Relaxed structures from a DFT study of these cases:
- the reaction O-H* + MoCl5 → O-MoCl4* + HCl on amorphous HfO2 with 6.7 OH per nm²
- the reaction MoCl5 → MoCl4* + Cl* on amorphous HfO2 with 6.7 OH per nm²
- MoCl5 adsorbed on amorphous HfO2 with 6.7 OH per nm²

They can include metastable forms and reference structures, such as a clean host or a free molecule. Learned potentials proposed many of the starting structures, and made any amorphous part.

A slab (Cl5H14Hf28MoO63, net moment 1 μB), relaxed in r2SCAN+rVV10 with the first 49 atoms held:
111
Lattice="11.0452 0 0 -0.3012 10.8186 0 0 0 32.5" pbc="T T F"
H 3.936 6.808 6
O 4.146 7.474 6.655
H 0.503 1.544 7.021
H 2.618 3.776 7.006
O 1.034 0.885 7.479
O 1.971 3.436 7.627
H 6.892 8.544 7.691
O 1.544 9.102 7.87
O 9.528 8.735 8.066
Hf 3.057 7.979 8.209
H 4.377 10.627 8.22
O 2.018 6.307 8.3
O 4.565 9.685 8.312
O 6.901 8.256 8.61
Hf -0.088 9.996 8.558
O 10.165 4.413 8.75
Hf 2.333 1.742 8.914
O 4.261 1.958 8.916
Hf 1.026 4.792 8.981
H 6.879 6.044 8.958
O 9.872 0.572 9.287
O 6.962 5.309 9.578
O 7.57 2.533 9.751
Hf 8.725 8.243 9.782
O 1.72 0.124 9.932
Hf 5.617 9.168 10.042
O 1.548 3.061 10.13
Hf 8.717 4.309 10.109
O 3.958 7.954 10.117
Hf 5.618 2.347 10.356
O 9.403 6.454 10.39
O 10.53 9.066 10.431
O 5.564 0.263 10.567
Hf 8.797 1.012 10.78
O 7.66 9.826 10.836
O 0.983 5.385 10.872
O 5.046 4.194 10.951
O 6.887 7.56 10.973
O 9.74 2.813 11.216
Hf 6.206 5.764 11.69
O 1.466 8.172 11.661
Hf 0.732 10.249 11.7
Hf -0.152 6.857 11.828
Hf 0.517 3.438 11.92
O 7.726 4.499 11.956
O 4.279 2.08 12.061
O 6.846 1.814 12.203
Hf 3.387 7.977 12.179
O 5.192 9.052 12.168
O 9.943 0.186 12.262
O 0.993 1.493 12.343
O 4.156 6.137 12.369
O 2.783 10.203 12.533
Hf 5.161 0.305 12.638
O 10.269 5.079 12.646
Hf 4.021 3.928 12.756
O 9.443 8.091 12.82
Hf 7.392 8.714 12.754
O 2.079 4.059 13.171
O 5.786 4.374 13.533
O 6.744 6.926 13.466
O 6.68 10.477 13.504
Hf 7.426 3.159 13.601
O 0.412 9.914 13.705
Hf 10.736 1.069 13.976
O -0.008 3.189 14.142
O 0.46 6.778 14.117
O 8.84 1.79 14.284
O 3.019 8.192 14.261
O 4.411 0.262 14.506
Hf 10.171 5.13 14.629
O 3.894 2.933 14.687
Hf 2.25 10.175 14.714
O 8.25 4.758 14.767
Hf 10.133 8.631 14.783
O 7.919 8.792 14.845
H 5.648 4.961 14.869
O 1.537 1.18 15.049
O 6.494 1.957 15.031
Hf 1.927 3.203 15.092
Hf 7.835 0.215 15.167
Hf 7.365 6.761 15.397
O 9.567 10.561 15.371
O 9.429 6.851 15.583
Hf 1.98 7.101 15.581
O 5.672 5.474 15.75
O 2.464 5.096 15.754
O 0.959 8.832 15.88
Hf 4.762 1.569 16.034
O 6.404 0.117 16.688
O 3.15 10.725 16.656
Cl 10.87 3.846 16.826
O 3.615 7.049 16.854
H 4.394 7.626 16.875
O 6.512 7.75 16.911
O 3.031 2.789 16.959
Hf 4.189 4.929 17.071
H 5.939 10.066 17.087
O 5.416 3.158 17.311
H 6.349 3.371 17.423
O 0.737 6.545 17.362
H 2.571 10.69 17.423
H 6.225 7.168 17.644
H 2.585 2.613 17.796
O 5.367 5.707 18.462
Cl 8.931 6.168 18.569
Mo 0.136 5.714 18.762
Cl 2.538 4.899 19.11
H 5.087 5.989 19.335
Cl 10.742 3.813 20.035
Cl 0.435 7.226 20.411

A slab (Cl5H14Hf28MoO63, net moment 1 μB), relaxed in r2SCAN+rVV10 with the first 49 atoms held:
111
Lattice="11.0452 0 0 -0.3012 10.8186 0 0 0 32.5" pbc="T T F"
H 3.936 6.808 6
O 4.146 7.474 6.655
H 0.503 1.544 7.021
H 2.618 3.776 7.006
O 1.034 0.885 7.479
O 1.971 3.436 7.627
H 6.892 8.544 7.691
O 1.544 9.102 7.87
O 9.528 8.735 8.066
Hf 3.057 7.979 8.209
H 4.377 10.627 8.22
O 2.018 6.307 8.3
O 4.565 9.685 8.312
O 6.901 8.256 8.61
Hf -0.088 9.996 8.558
O 10.165 4.413 8.75
Hf 2.333 1.742 8.914
O 4.261 1.958 8.916
Hf 1.026 4.792 8.981
H 6.879 6.044 8.958
O 9.872 0.572 9.287
O 6.962 5.309 9.578
O 7.57 2.533 9.751
Hf 8.725 8.243 9.782
O 1.72 0.124 9.932
Hf 5.617 9.168 10.042
O 1.548 3.061 10.13
Hf 8.717 4.309 10.109
O 3.958 7.954 10.117
Hf 5.618 2.347 10.356
O 9.403 6.454 10.39
O 10.53 9.066 10.431
O 5.564 0.263 10.567
Hf 8.797 1.012 10.78
O 7.66 9.826 10.836
O 0.983 5.385 10.872
O 5.046 4.194 10.951
O 6.887 7.56 10.973
O 9.74 2.813 11.216
Hf 6.206 5.764 11.69
O 1.466 8.172 11.661
Hf 0.732 10.249 11.7
Hf -0.152 6.857 11.828
Hf 0.517 3.438 11.92
O 7.726 4.499 11.956
O 4.279 2.08 12.061
O 6.846 1.814 12.203
Hf 3.387 7.977 12.179
O 5.192 9.052 12.168
O 9.953 0.171 12.246
O 0.982 1.475 12.328
O 4.17 6.113 12.33
O 2.802 10.177 12.549
Hf 5.162 0.3 12.648
O 10.286 5.037 12.57
Hf 4.024 4.005 12.761
O 9.399 8.106 12.829
Hf 7.381 8.685 12.768
O 2.089 3.869 13.172
O 6.758 6.851 13.445
O 6.69 10.441 13.548
Hf 7.45 3.102 13.619
O 5.758 4.261 13.632
O 0.449 9.897 13.723
O 0.427 6.845 13.886
Hf 10.752 1.061 13.962
O 10.952 3.143 14.184
O 3.022 8.122 14.247
O 8.823 1.722 14.318
O 4.397 0.209 14.529
Hf 10.254 5.132 14.549
O 8.279 4.705 14.786
Hf 10.163 8.607 14.797
Hf 2.243 10.095 14.753
H 5.709 5.011 14.897
O 7.857 8.682 14.924
O 3.214 5.239 15.002
O 1.534 1.227 15.064
O 6.507 1.857 15.059
Hf 7.879 0.112 15.23
Hf 1.832 3.295 15.156
O 3.874 2.911 15.317
Hf 7.509 6.592 15.332
O 9.593 10.512 15.285
Hf 1.91 6.815 15.357
O 9.523 6.801 15.538
O 0.762 5.022 15.784
O 5.809 5.457 15.822
O 0.989 8.62 15.85
Hf 4.897 1.351 16.116
Hf 4.129 4.69 16.736
O 3.091 10.702 16.695
O 6.476 0.03 16.792
O 2.35 3.588 17.239
O 2.937 6.458 17.173
O 7.487 6.903 17.385
H 6.106 10.116 17.437
H 2.558 10.639 17.494
O 5.108 2.929 17.558
H 1.662 4.093 17.689
Cl 8.91 9.469 17.913
H 2.839 6.893 18.024
H 5.728 2.959 18.292
O 4.888 5.548 18.584
H 4.981 6.537 18.629
Cl 10.248 6.632 18.854
Mo 8.097 7.463 18.943
Cl 5.697 8.454 18.943
H 5.696 5.258 19.086
Cl 7.436 5.407 20.034
Cl 8.214 8.499 20.99

A slab (Cl5H14Hf28MoO63, net moment 1 μB), relaxed in r2SCAN+rVV10 with the first 49 atoms held:
111
Lattice="11.0452 0 0 -0.3012 10.8186 0 0 0 32.5" pbc="T T F"
H 3.936 6.808 6
O 4.146 7.474 6.655
H 0.503 1.544 7.021
H 2.618 3.776 7.006
O 1.034 0.885 7.479
O 1.971 3.436 7.627
H 6.892 8.544 7.691
O 1.544 9.102 7.87
O 9.528 8.735 8.066
Hf 3.057 7.979 8.209
H 4.377 10.627 8.22
O 2.018 6.307 8.3
O 4.565 9.685 8.312
O 6.901 8.256 8.61
Hf -0.088 9.996 8.558
O 10.165 4.413 8.75
Hf 2.333 1.742 8.914
O 4.261 1.958 8.916
Hf 1.026 4.792 8.981
H 6.879 6.044 8.958
O 9.872 0.572 9.287
O 6.962 5.309 9.578
O 7.57 2.533 9.751
Hf 8.725 8.243 9.782
O 1.72 0.124 9.932
Hf 5.617 9.168 10.042
O 1.548 3.061 10.13
Hf 8.717 4.309 10.109
O 3.958 7.954 10.117
Hf 5.618 2.347 10.356
O 9.403 6.454 10.39
O 10.53 9.066 10.431
O 5.564 0.263 10.567
Hf 8.797 1.012 10.78
O 7.66 9.826 10.836
O 0.983 5.385 10.872
O 5.046 4.194 10.951
O 6.887 7.56 10.973
O 9.74 2.813 11.216
Hf 6.206 5.764 11.69
O 1.466 8.172 11.661
Hf 0.732 10.249 11.7
Hf -0.152 6.857 11.828
Hf 0.517 3.438 11.92
O 7.726 4.499 11.956
O 4.279 2.08 12.061
O 6.846 1.814 12.203
Hf 3.387 7.977 12.179
O 5.192 9.052 12.168
O 9.963 0.186 12.267
O 0.979 1.511 12.366
O 4.141 6.131 12.368
Hf 5.176 0.311 12.643
O 10.281 5.052 12.626
O 2.788 10.189 12.561
Hf 4.01 3.92 12.768
O 9.429 8.102 12.797
Hf 7.381 8.706 12.757
O 2.06 4.003 13.195
O 5.773 4.371 13.546
O 6.74 6.923 13.476
O 6.691 10.485 13.492
Hf 7.43 3.168 13.599
O 0.434 9.906 13.717
Hf 10.748 1.074 13.999
O 0.452 6.791 14.008
O 8.85 1.786 14.252
O -0.013 3.226 14.324
O 3.036 8.137 14.265
O 4.446 0.21 14.528
Hf 10.168 5.146 14.609
O 3.907 2.864 14.678
O 8.25 4.756 14.718
Hf 2.278 10.152 14.728
Hf 10.116 8.644 14.753
O 7.915 8.813 14.839
H 5.606 5.013 14.853
O 1.604 1.141 15.002
O 6.517 1.949 15.033
Hf 7.851 0.212 15.158
Hf 1.948 3.153 15.153
Hf 7.37 6.76 15.429
O 9.585 10.565 15.373
O 9.415 6.892 15.521
Hf 1.958 7.03 15.465
O 2.615 5.068 15.651
O 5.621 5.525 15.74
O 0.948 8.71 15.895
Hf 4.802 1.558 16.035
O 0.212 5.383 16.521
O 6.426 0.095 16.684
O 3.14 10.733 16.677
O 6.608 7.778 16.949
O 3.149 2.808 16.999
O 3.343 6.966 17.018
H 5.971 10.025 17.046
Hf 4.196 4.909 17.056
H 6.456 3.42 17.24
Cl 0.177 2.643 17.282
O 5.512 3.211 17.273
H 2.522 10.77 17.414
H 3.71 7.611 17.629
Cl 8.477 4.97 17.748
H 6.17 7.271 17.653
H 2.607 2.599 17.772
Mo 10.865 4.993 18.228
O 5.104 5.803 18.569
Cl 2.116 4.885 18.97
Cl 10.705 7.111 19.038
H 5.752 5.368 19.13
Cl 10.293 3.816 20.119

A slab (Cl5H14Hf28MoO63, net moment 1 μB), relaxed in r2SCAN+rVV10 with the first 49 atoms held:
111
Lattice="11.0452 0 0 -0.3012 10.8186 0 0 0 32.5" pbc="T T F"
H 3.936 6.808 6
O 4.146 7.474 6.655
H 0.503 1.544 7.021
H 2.618 3.776 7.006
O 1.034 0.885 7.479
O 1.971 3.436 7.627
H 6.892 8.544 7.691
O 1.544 9.102 7.87
O 9.528 8.735 8.066
Hf 3.057 7.979 8.209
H 4.377 10.627 8.22
O 2.018 6.307 8.3
O 4.565 9.685 8.312
O 6.901 8.256 8.61
Hf -0.088 9.996 8.558
O 10.165 4.413 8.75
Hf 2.333 1.742 8.914
O 4.261 1.958 8.916
Hf 1.026 4.792 8.981
H 6.879 6.044 8.958
O 9.872 0.572 9.287
O 6.962 5.309 9.578
O 7.57 2.533 9.751
Hf 8.725 8.243 9.782
O 1.72 0.124 9.932
Hf 5.617 9.168 10.042
O 1.548 3.061 10.13
Hf 8.717 4.309 10.109
O 3.958 7.954 10.117
Hf 5.618 2.347 10.356
O 9.403 6.454 10.39
O 10.53 9.066 10.431
O 5.564 0.263 10.567
Hf 8.797 1.012 10.78
O 7.66 9.826 10.836
O 0.983 5.385 10.872
O 5.046 4.194 10.951
O 6.887 7.56 10.973
O 9.74 2.813 11.216
Hf 6.206 5.764 11.69
O 1.466 8.172 11.661
Hf 0.732 10.249 11.7
Hf -0.152 6.857 11.828
Hf 0.517 3.438 11.92
O 7.726 4.499 11.956
O 4.279 2.08 12.061
O 6.846 1.814 12.203
Hf 3.387 7.977 12.179
O 5.192 9.052 12.168
O 9.95 0.171 12.248
O 0.98 1.474 12.329
O 4.17 6.113 12.331
O 2.802 10.176 12.545
Hf 5.163 0.301 12.648
O 10.286 5.038 12.57
Hf 4.025 4.004 12.764
O 9.397 8.106 12.825
Hf 7.378 8.688 12.768
O 2.088 3.871 13.172
O 6.757 6.854 13.446
Hf 7.45 3.098 13.623
O 5.76 4.262 13.634
O 6.688 10.441 13.555
O 0.448 9.898 13.721
O 0.424 6.847 13.886
Hf 10.749 1.06 13.963
O 10.949 3.143 14.183
O 3.02 8.123 14.248
O 8.821 1.718 14.328
O 4.39 0.212 14.525
Hf 10.251 5.132 14.549
O 8.279 4.704 14.788
Hf 10.163 8.604 14.786
Hf 2.24 10.094 14.752
H 5.715 5.006 14.903
O 7.861 8.683 14.922
O 3.213 5.245 15.002
O 1.53 1.229 15.064
O 6.503 1.857 15.061
Hf 7.879 0.105 15.242
Hf 1.829 3.295 15.154
O 3.872 2.917 15.307
Hf 7.507 6.594 15.332
O 9.596 10.506 15.286
Hf 1.907 6.816 15.358
O 9.521 6.802 15.541
O 0.759 5.023 15.784
O 5.813 5.453 15.828
O 0.985 8.621 15.849
Hf 4.89 1.354 16.112
Hf 4.125 4.692 16.734
O 3.084 10.703 16.693
O 6.449 0.023 16.782
O 2.347 3.588 17.236
O 2.933 6.459 17.174
O 7.469 6.964 17.375
H 6.074 10.113 17.431
H 2.551 10.639 17.491
O 5.097 2.927 17.556
H 1.66 4.094 17.686
Cl 8.818 9.575 17.941
H 2.846 6.904 18.022
H 5.7 2.951 18.305
O 4.883 5.544 18.585
H 4.962 6.535 18.636
Cl 10.227 6.762 18.856
Mo 8.054 7.531 18.941
Cl 5.631 8.461 18.938
H 5.7 5.264 19.077
Cl 7.448 5.445 20.006
Cl 8.133 8.543 21.002

A slab (Cl5H14Hf28MoO63, net moment 1 μB), relaxed in r2SCAN+rVV10 with the first 49 atoms held:
111
Lattice="11.0452 0 0 -0.3012 10.8186 0 0 0 32.5" pbc="T T F"
H 3.936 6.808 6
O 4.146 7.474 6.655
H 0.503 1.544 7.021
H 2.618 3.776 7.006
O 1.034 0.885 7.479
O 1.971 3.436 7.627
H 6.892 8.544 7.691
O 1.544 9.102 7.87
O 9.528 8.735 8.066
Hf 3.057 7.979 8.209
H 4.377 10.627 8.22
O 2.018 6.307 8.3
O 4.565 9.685 8.312
O 6.901 8.256 8.61
Hf -0.088 9.996 8.558
O 10.165 4.413 8.75
Hf 2.333 1.742 8.914
O 4.261 1.958 8.916
Hf 1.026 4.792 8.981
H 6.879 6.044 8.958
O 9.872 0.572 9.287
O 6.962 5.309 9.578
O 7.57 2.533 9.751
Hf 8.725 8.243 9.782
O 1.72 0.124 9.932
Hf 5.617 9.168 10.042
O 1.548 3.061 10.13
Hf 8.717 4.309 10.109
O 3.958 7.954 10.117
Hf 5.618 2.347 10.356
O 9.403 6.454 10.39
O 10.53 9.066 10.431
O 5.564 0.263 10.567
Hf 8.797 1.012 10.78
O 7.66 9.826 10.836
O 0.983 5.385 10.872
O 5.046 4.194 10.951
O 6.887 7.56 10.973
O 9.74 2.813 11.216
Hf 6.206 5.764 11.69
O 1.466 8.172 11.661
Hf 0.732 10.249 11.7
Hf -0.152 6.857 11.828
Hf 0.517 3.438 11.92
O 7.726 4.499 11.956
O 4.279 2.08 12.061
O 6.846 1.814 12.203
Hf 3.387 7.977 12.179
O 5.192 9.052 12.168
O 9.949 0.19 12.257
O 0.993 1.501 12.348
O 4.15 6.136 12.368
O 2.779 10.2 12.535
Hf 5.176 0.31 12.637
O 10.304 5.084 12.663
Hf 4.015 3.928 12.76
O 9.449 8.088 12.833
Hf 7.389 8.703 12.764
O 2.063 4.066 13.184
O 5.781 4.374 13.536
O 6.737 6.92 13.469
O 6.689 10.472 13.506
Hf 7.431 3.161 13.603
O 0.407 9.918 13.702
Hf 10.734 1.066 13.98
O -0.028 3.175 14.19
O 0.481 6.786 14.157
O 8.835 1.779 14.281
O 3.043 8.19 14.272
O 4.422 0.255 14.5
O 3.882 2.939 14.672
O 8.27 4.76 14.72
Hf 10.202 5.132 14.654
Hf 2.247 10.199 14.705
Hf 10.135 8.628 14.791
H 5.644 4.947 14.875
O 7.91 8.776 14.86
O 1.542 1.199 15.043
O 6.492 1.956 15.019
Hf 1.908 3.235 15.1
Hf 7.835 0.214 15.173
Hf 7.387 6.72 15.401
O 9.565 10.553 15.373
O 9.427 6.847 15.582
Hf 2.015 7.135 15.593
O 2.555 5.13 15.744
O 5.682 5.447 15.768
O 0.997 8.872 15.862
Hf 4.756 1.574 16.017
O 0.22 4.339 16.438
O 6.403 0.133 16.696
O 3.151 10.733 16.653
O 3.035 2.75 16.921
O 3.625 7.045 16.914
H 4.39 7.63 16.995
O 6.627 7.642 17.006
Hf 4.198 4.899 17.058
H 5.935 10.106 17.136
O 5.428 3.146 17.304
H 6.37 3.332 17.409
H 2.544 10.727 17.399
H 6.351 7.075 17.745
H 2.597 2.521 17.752
Cl 8.621 4.549 17.801
Cl 0.424 6.85 17.805
Mo -0.081 4.466 18.229
Cl 10.934 2.176 18.56
O 5.104 5.601 18.648
Cl 2.238 4.516 19.021
H 4.716 6.157 19.326
Cl 10.427 5.173 20.34

A slab (H14Hf28O63), relaxed in r2SCAN+rVV10 with the first 49 atoms held:
105
Lattice="11.0452 0 0 -0.3012 10.8186 0 0 0 32.5" pbc="T T F"
H 3.936 6.808 6
O 4.146 7.474 6.655
H 0.503 1.544 7.021
H 2.618 3.776 7.006
O 1.034 0.885 7.479
O 1.971 3.436 7.627
H 6.892 8.544 7.691
O 1.544 9.102 7.87
O 9.528 8.735 8.066
Hf 3.057 7.979 8.209
H 4.377 10.627 8.22
O 2.018 6.307 8.3
O 4.565 9.685 8.312
O 6.901 8.256 8.61
Hf -0.088 9.996 8.558
O 10.165 4.413 8.75
Hf 2.333 1.742 8.914
O 4.261 1.958 8.916
Hf 1.026 4.792 8.981
H 6.879 6.044 8.958
O 9.872 0.572 9.287
O 6.962 5.309 9.578
O 7.57 2.533 9.751
Hf 8.725 8.243 9.782
O 1.72 0.124 9.932
Hf 5.617 9.168 10.042
O 1.548 3.061 10.13
Hf 8.717 4.309 10.109
O 3.958 7.954 10.117
Hf 5.618 2.347 10.356
O 9.403 6.454 10.39
O 10.53 9.066 10.431
O 5.564 0.263 10.567
Hf 8.797 1.012 10.78
O 7.66 9.826 10.836
O 0.983 5.385 10.872
O 5.046 4.194 10.951
O 6.887 7.56 10.973
O 9.74 2.813 11.216
Hf 6.206 5.764 11.69
O 1.466 8.172 11.661
Hf 0.732 10.249 11.7
Hf -0.152 6.857 11.828
Hf 0.517 3.438 11.92
O 7.726 4.499 11.956
O 4.279 2.08 12.061
O 6.846 1.814 12.203
Hf 3.387 7.977 12.179
O 5.192 9.052 12.168
O 9.879 0.177 12.309
O 0.932 1.459 12.342
O 4.187 6.128 12.352
O 10.288 5.039 12.59
O 2.759 10.172 12.561
Hf 5.212 0.337 12.678
Hf 7.394 8.695 12.738
Hf 4.054 3.996 12.808
O 9.41 8.093 12.83
O 2.096 3.815 13.154
O 6.794 6.856 13.416
O 6.716 10.418 13.51
Hf 7.422 3.136 13.603
O 5.781 4.308 13.651
O 0.415 9.899 13.73
O 0.414 6.833 13.905
Hf 10.718 1.06 14.004
O -0.084 3.153 14.202
O 3.021 8.092 14.256
O 8.827 1.791 14.423
O 4.417 0.059 14.536
Hf 10.26 5.128 14.573
Hf 2.233 10.084 14.742
O 6.377 1.81 14.784
O 8.27 4.746 14.822
Hf 10.155 8.607 14.778
O 3.202 5.223 14.896
H 5.077 6.295 14.863
O 7.887 8.66 14.929
O 1.522 1.217 15.081
Hf 1.868 3.274 15.134
Hf 7.839 0.154 15.214
O 3.892 2.88 15.242
Hf 7.515 6.628 15.294
Hf 1.91 6.799 15.361
O 9.583 10.488 15.4
O 9.545 6.819 15.643
O 5.509 6.173 15.726
O 0.777 5.011 15.817
O 0.986 8.603 15.86
Hf 5.004 1.222 16.1
Hf 4.251 4.65 16.563
O 6.577 0.15 16.725
O 3.053 10.712 16.703
O 2.48 3.685 17.219
O 2.963 6.396 17.182
O 5.305 2.945 17.323
H 2.714 0.009 17.41
O 7.355 6.433 17.456
H 1.832 4.293 17.594
H 3.391 7.123 17.643
H 6.49 5.969 17.906
H 8.143 6.333 17.995
H 5.786 3.108 18.138
O 5.319 5.333 18.307
H 4.879 5.924 18.921

A slab (H14Hf28O63), relaxed in r2SCAN+rVV10 with the first 49 atoms held:
105
Lattice="11.0452 0 0 -0.3012 10.8186 0 0 0 32.5" pbc="T T F"
H 3.936 6.808 6
O 4.146 7.474 6.655
H 0.503 1.544 7.021
H 2.618 3.776 7.006
O 1.034 0.885 7.479
O 1.971 3.436 7.627
H 6.892 8.544 7.691
O 1.544 9.102 7.87
O 9.528 8.735 8.066
Hf 3.057 7.979 8.209
H 4.377 10.627 8.22
O 2.018 6.307 8.3
O 4.565 9.685 8.312
O 6.901 8.256 8.61
Hf -0.088 9.996 8.558
O 10.165 4.413 8.75
Hf 2.333 1.742 8.914
O 4.261 1.958 8.916
Hf 1.026 4.792 8.981
H 6.879 6.044 8.958
O 9.872 0.572 9.287
O 6.962 5.309 9.578
O 7.57 2.533 9.751
Hf 8.725 8.243 9.782
O 1.72 0.124 9.932
Hf 5.617 9.168 10.042
O 1.548 3.061 10.13
Hf 8.717 4.309 10.109
O 3.958 7.954 10.117
Hf 5.618 2.347 10.356
O 9.403 6.454 10.39
O 10.53 9.066 10.431
O 5.564 0.263 10.567
Hf 8.797 1.012 10.78
O 7.66 9.826 10.836
O 0.983 5.385 10.872
O 5.046 4.194 10.951
O 6.887 7.56 10.973
O 9.74 2.813 11.216
Hf 6.206 5.764 11.69
O 1.466 8.172 11.661
Hf 0.732 10.249 11.7
Hf -0.152 6.857 11.828
Hf 0.517 3.438 11.92
O 7.726 4.499 11.956
O 4.279 2.08 12.061
O 6.846 1.814 12.203
Hf 3.387 7.977 12.179
O 5.192 9.052 12.168
O 9.962 0.166 12.26
O 0.986 1.481 12.341
O 4.173 6.113 12.333
O 2.795 10.181 12.55
Hf 5.156 0.299 12.636
O 10.294 5.038 12.593
Hf 7.384 8.694 12.744
Hf 4.031 3.995 12.775
O 9.407 8.095 12.792
O 2.088 3.901 13.161
O 6.736 6.885 13.468
O 6.696 10.459 13.483
Hf 7.48 3.129 13.608
O 5.778 4.257 13.612
O 0.45 9.905 13.729
O 0.39 6.87 13.913
Hf 10.789 1.064 13.989
O -0.068 3.154 14.221
O 3.016 8.111 14.239
O 8.861 1.729 14.262
O 4.442 0.129 14.534
Hf 10.225 5.149 14.578
O 8.281 4.7 14.809
Hf 10.156 8.599 14.752
O 7.938 8.761 14.839
Hf 2.249 10.088 14.76
H 5.783 4.888 14.931
O 3.203 5.212 15.047
Hf 7.91 0.132 15.138
O 1.568 1.225 15.071
O 6.559 1.865 15.074
O 3.895 2.85 15.233
Hf 1.866 3.328 15.154
Hf 7.431 6.691 15.377
Hf 1.921 6.803 15.359
O 9.626 10.52 15.391
O 9.469 6.838 15.614
O 0.745 5.045 15.819
O 5.87 5.332 15.85
O 0.994 8.621 15.861
Hf 4.923 1.345 16.071
O 3.106 10.704 16.711
O 6.243 10.719 16.708
Hf 4.19 4.699 16.825
O 6.698 7.632 16.989
H 6.147 9.799 17.014
O 2.366 3.581 17.238
O 2.947 6.495 17.179
H 2.781 -0.001 17.432
O 5.054 2.824 17.564
H 1.679 4.14 17.62
H 6.195 7.08 17.602
H 2.999 7.05 17.957
H 5.509 2.978 18.395
O 4.961 5.32 18.567
H 4.714 5.956 19.235

A slab (Cl4H13Hf28MoO63, net moment 1 μB), relaxed in r2SCAN+rVV10 with the first 49 atoms held:
109
Lattice="11.0452 0 0 -0.3012 10.8186 0 0 0 32.5" pbc="T T F"
H 3.936 6.808 6
O 4.146 7.474 6.655
H 0.503 1.544 7.021
H 2.618 3.776 7.006
O 1.034 0.885 7.479
O 1.971 3.436 7.627
H 6.892 8.544 7.691
O 1.544 9.102 7.87
O 9.528 8.735 8.066
Hf 3.057 7.979 8.209
H 4.377 10.627 8.22
O 2.018 6.307 8.3
O 4.565 9.685 8.312
O 6.901 8.256 8.61
Hf -0.088 9.996 8.558
O 10.165 4.413 8.75
Hf 2.333 1.742 8.914
O 4.261 1.958 8.916
Hf 1.026 4.792 8.981
H 6.879 6.044 8.958
O 9.872 0.572 9.287
O 6.962 5.309 9.578
O 7.57 2.533 9.751
Hf 8.725 8.243 9.782
O 1.72 0.124 9.932
Hf 5.617 9.168 10.042
O 1.548 3.061 10.13
Hf 8.717 4.309 10.109
O 3.958 7.954 10.117
Hf 5.618 2.347 10.356
O 9.403 6.454 10.39
O 10.53 9.066 10.431
O 5.564 0.263 10.567
Hf 8.797 1.012 10.78
O 7.66 9.826 10.836
O 0.983 5.385 10.872
O 5.046 4.194 10.951
O 6.887 7.56 10.973
O 9.74 2.813 11.216
Hf 6.206 5.764 11.69
O 1.466 8.172 11.661
Hf 0.732 10.249 11.7
Hf -0.152 6.857 11.828
Hf 0.517 3.438 11.92
O 7.726 4.499 11.956
O 4.279 2.08 12.061
O 6.846 1.814 12.203
Hf 3.387 7.977 12.179
O 5.192 9.052 12.168
O 9.953 0.185 12.259
O 0.991 1.489 12.348
O 4.188 6.128 12.355
Hf 5.169 0.306 12.648
O 10.28 5.044 12.582
O 2.783 10.191 12.55
Hf 7.391 8.699 12.75
Hf 4.042 3.96 12.828
O 9.4 8.115 12.828
O 2.073 4.009 13.153
O 6.798 6.859 13.442
O 6.727 10.457 13.498
Hf 7.458 3.135 13.588
O 5.8 4.334 13.638
O 0.437 9.91 13.725
O 0.405 6.858 13.906
Hf 10.764 1.071 13.986
O -0.066 3.16 14.184
O 2.999 8.116 14.244
O 8.84 1.761 14.34
O 4.466 0.032 14.538
Hf 10.267 5.146 14.564
O 8.29 4.73 14.799
Hf 10.166 8.615 14.78
Hf 2.24 10.084 14.757
O 6.471 1.861 14.929
O 3.846 2.798 14.877
O 7.851 8.701 14.936
H 5.677 5.072 14.969
O 1.521 1.233 15.081
Hf 1.873 3.326 15.113
O 3.235 5.258 15.132
Hf 7.865 0.158 15.186
Hf 7.505 6.608 15.297
O 9.577 10.511 15.336
Hf 1.916 6.808 15.372
O 9.511 6.824 15.591
O 0.765 5.023 15.813
O 5.815 5.537 15.874
O 0.973 8.639 15.851
Hf 4.835 1.429 15.964
O 3.06 10.805 16.685
O 6.482 0.175 16.751
Hf 4.165 4.889 16.96
O 2.488 3.526 17.178
O 2.868 6.602 17.235
H 2.734 0.124 17.401
O 5.102 2.982 17.373
O 7.34 7.134 17.416
H 6.111 10.376 17.501
H 1.761 3.914 17.68
H 2.835 7.119 18.043
H 5.684 3.027 18.136
Cl 8.822 9.917 18.386
O 4.842 5.415 18.693
Mo 7.827 7.885 18.868
Cl 9.975 7.064 19.121
Cl 5.854 9.129 19.303
H 5.058 6.067 19.36
Cl 7.246 6.652 20.717
